Relaxed crystal structures

FeSb2C6O6F12 (P4/mnc), relaxed in r2SCAN+U+rVV10:
{"group": "P4/mnc", "cell": {"a": 7.981, "c": 12.047}, "sites": [["Fe", "2a", 0, 0, 0], ["Sb", "4d", 0, 0.5, 0.25], ["C", "4e", 0, 0, 0.1574], ["C", "8h", 0.1224, 0.2048, 0], ["O", "4e", 0, 0, 0.2503], ["O", "8h", 0.1936, 0.3254, 0], ["F", "8g", 0.3329, 0.8329, 0.25], ["F", "16i", 0.1109, 0.6245, 0.1378]]}

FeSb2O(CO2)F11 (P1), relaxed in r2SCAN+U+rVV10:
{"group": "P1", "cell": {"a": 5, "b": 4.958, "c": 11.862, "alpha": 96.87, "beta": 87.47, "gamma": 120.65}, "sites": [["Fe", "1a", 0.0041, 0.0303, 0.015], ["Sb", "1a", 0.3217, 0.7068, 0.2041], ["Sb", "1a", 0.6637, 0.2786, 0.7975], ["O", "1a", 0.0438, 0.3783, 0.0943], ["F", "1a", 0.6558, 0.7171, 0.096], ["F", "1a", 0.3157, 0.9922, 0.0951], ["F", "1a", 0.9452, 0.634, 0.9061], ["F", "1a", 0.3464, 0.2707, 0.9029], ["F", "1a", 0.6957, 0.0173, 0.903], ["F", "1a", 0.6504, 0.0728, 0.2759], ["F", "1a", 1.0155, 0.7502, 0.2846], ["F", "1a", 0.3554, 0.4392, 0.2918], ["F", "1a", 0.3474, 0.9178, 0.7193], ["F", "1a", -0.0019, 0.2788, 0.7239], ["F", "1a", 0.6491, 0.5686, 0.7174], ["C", "1a", 0.0214, 0.0244, 0.5024], ["O", "1a", 0.2898, 0.137, 0.5051], ["O", "1a", 0.7531, 0.9123, 0.5008]]}

FeSb2O(O3)F11 (P1), relaxed in r2SCAN+U+rVV10:
{"group": "P1", "cell": {"a": 4.973, "b": 4.942, "c": 11.723, "alpha": 94.01, "beta": 93.21, "gamma": 120.22}, "sites": [["Fe", "1a", -0.016, 0.0305, 0.0145], ["Sb", "1a", 0.3464, 0.7059, 0.2063], ["Sb", "1a", 0.5898, 0.2799, 0.794], ["O", "1a", 0.0411, 0.3778, 0.0956], ["F", "1a", 0.6558, 0.7171, 0.0965], ["F", "1a", 0.3165, 0.9922, 0.0956], ["F", "1a", 0.9007, 0.6343, 0.903], ["F", "1a", 0.3005, 0.2748, 0.9026], ["F", "1a", 0.6505, 0.0191, 0.9005], ["F", "1a", 0.6914, 0.0687, 0.281], ["F", "1a", 0.0581, 0.7519, 0.2869], ["F", "1a", 0.4036, 0.4376, 0.2945], ["F", "1a", 0.2486, 0.9199, 0.7171], ["F", "1a", 0.8976, 0.2718, 0.715], ["F", "1a", 0.546, 0.5679, 0.7145], ["O", "1a", 0.1088, 0.1104, 0.4955], ["O", "1a", 0.3703, 0.1234, 0.5001], ["O", "1a", 0.8696, 0.8456, 0.5018]]}

Fe2O(CO2)F4 (P21/c), relaxed in r2SCAN+U+rVV10:
{"group": "P2_1/c", "cell": {"a": 10.024, "b": 5.271, "c": 5.207, "beta": 103.65}, "sites": [["Fe", "4e", 0.1815, -0.0001, 0.0821], ["O", "2a", 0, 0, 0], ["F", "4e", 0.2312, 0.2952, 0.3075], ["F", "4e", 0.2327, 0.7072, 0.8977], ["C", "2b", 0.5, 0, 0], ["O", "4e", 0.4532, 0.0043, 0.1837]]}

Fe6CO2F18 (P-3m1), relaxed in r2SCAN+U+rVV10:
{"group": "P-3m1", "cell": {"a": 7.409, "c": 7.541}, "sites": [["Fe", "3e", 0.5, 0, 0], ["Fe", "3f", 0.5, 0, 0.5], ["F", "6i", 0.2116, 0.7884, 0.0338], ["F", "6i", 0.2113, 0.7887, 0.4654], ["F", "6i", 0.5291, 0.4709, 0.2493], ["C", "1a", 0, 0, 0], ["O", "2c", 0, 0, 0.154]]}

Fe2Sb2O(CO2)2F14 (P1), relaxed in r2SCAN+U+rVV10:
{"group": "P1", "cell": {"a": 4.96, "b": 4.935, "c": 16.668, "alpha": 92.84, "beta": 93.8, "gamma": 119.81}, "sites": [["Fe", "1a", 0.005, 0.025, 0.94], ["Fe", "1a", 0.3631, 0.6858, 0.0588], ["Sb", "1a", 0.7786, 0.4228, 0.2135], ["Sb", "1a", 0.611, 0.287, 0.785], ["O", "1a", 0.0563, 0.3563, -0.0005], ["F", "1a", 0.6981, 0.7154, 0], ["F", "1a", 0.3371, 0.9945, -0.002], ["F", "1a", 0.9241, 0.6326, 0.8609], ["F", "1a", 0.3201, 0.2782, 0.8605], ["F", "1a", 0.6673, 0.0173, 0.8591], ["F", "1a", 0.7104, 0.0779, 0.1363], ["F", "1a", 1.0686, 0.6946, 0.1395], ["F", "1a", 0.4636, 0.4348, 0.1384], ["F", "1a", 0.2749, 0.9392, 0.7277], ["F", "1a", -0.0817, 0.2809, 0.7291], ["F", "1a", 0.5665, 0.5816, 0.7298], ["F", "1a", 0.8177, 0.7726, 0.2714], ["F", "1a", 0.471, 0.1252, 0.2687], ["F", "1a", 1.119, 0.4214, 0.2661], ["C", "1a", 0.0227, 0.3395, 0.4413], ["O", "1a", 0.5841, 0.8739, 0.556], ["O", "1a", -0.1155, 0.4528, 0.4145], ["C", "1a", -0.2816, -0.2586, 0.5698], ["O", "1a", 1.1613, 0.2254, 0.4675], ["O", "1a", -0.148, 0.609, 0.5838]]}

Fe4Sb2O(CO2)2F20 (P1), relaxed in r2SCAN+U+rVV10:
{"group": "P1", "cell": {"a": 4.98, "b": 4.96, "c": 21.085, "alpha": 94.64, "beta": 85.15, "gamma": 119.91}, "sites": [["Fe", "1a", 0.041, 0, 0.846], ["Fe", "1a", 0.368, 0.7039, 0.9529], ["Fe", "1a", 0.6544, 0.3407, 0.0449], ["Fe", "1a", 0.9562, 0.0439, 0.1519], ["Sb", "1a", 0.7362, 0.3044, 0.7236], ["Sb", "1a", 0.262, 0.7384, 0.2741], ["O", "1a", 0.646, 0.0222, -0.0014], ["F", "1a", -0.0017, 0.6685, -0.0015], ["F", "1a", 0.3522, 0.376, -0.0008], ["F", "1a", 0.0751, 0.3515, 0.8899], ["F", "1a", 0.6869, 0.6956, 0.8873], ["F", "1a", 0.3318, 0.9628, 0.888], ["F", "1a", 0.6701, 0.6936, 0.108], ["F", "1a", 0.3127, 0.0802, 0.1092], ["F", "1a", 0.9338, 0.3473, 0.1102], ["F", "1a", 0.0066, 0.6415, 0.7819], ["F", "1a", 0.3993, 0.2783, 0.7827], ["F", "1a", 0.7642, 0.0365, 0.7831], ["F", "1a", 0.2377, 0.4033, 0.2146], ["F", "1a", 0.5974, 1.0096, 0.2146], ["F", "1a", 0.9941, 0.7673, 0.2151], ["F", "1a", 0.439, 0.9594, 0.6799], ["F", "1a", 0.0762, 0.3126, 0.6785], ["F", "1a", 0.7206, 0.602, 0.679], ["F", "1a", 0.272, 0.0798, 0.3189], ["F", "1a", 0.9194, 0.4333, 0.3175], ["F", "1a", 0.566, 0.7255, 0.3167], ["C", "1a", 0.3613, 0.6172, 0.4538], ["O", "1a", 0.2399, 0.7362, 0.4331], ["O", "1a", 0.4832, 0.4973, 0.4741], ["C", "1a", 0.9869, 1.002, 0.5546], ["O", "1a", 0.8515, 1.1255, 0.5429], ["O", "1a", 0.1217, 0.8795, 0.5665]]}

Fe2Sb4O(CO2)4F24 (C2), relaxed in r2SCAN+U+rVV10:
{"group": "C2", "cell": {"a": 15.238, "b": 10.955, "c": 7.999, "beta": 86.3}, "sites": [["Fe", "4c", 0.9792, 0.0824, 0.2097], ["Sb", "2a", 0, 0.3918, 0], ["Sb", "2b", 0, 0.8046, 0.5], ["Sb", "4c", 0.1694, 0.2173, 0.429], ["O", "2a", 0, 0.0339, 0], ["F", "4c", 0.9553, 0.2568, 0.1499], ["F", "4c", 0.9219, 0.1268, 0.4305], ["F", "4c", 0.0204, 0.9375, 0.3303], ["F", "4c", 0.099, 0.1464, 0.2495], ["F", "4c", 0.955, 0.5055, 0.1555], ["F", "4c", 0.1072, 0.3752, 0.0965], ["F", "4c", 0.0271, 0.6927, 0.3303], ["F", "4c", 0.8828, 0.827, 0.4551], ["F", "4c", 0.0892, 0.345, 0.4388], ["F", "4c", 0.2312, 0.0709, 0.4161], ["F", "4c", 0.2201, 0.2671, 0.6229], ["F", "4c", 0.2441, 0.2901, 0.2637], ["O", "4c", 0.8412, 0.0303, 0.1817], ["C", "4c", 0.8125, 0.9866, 0.0624], ["O", "4c", 0.7848, 0.945, 0.9453], ["C", "4c", 0.1298, 0.7095, -0.0043], ["O", "4c", 0.1734, 0.6427, 0.0661], ["O", "4c", 0.0866, 0.7778, 0.9263]]}
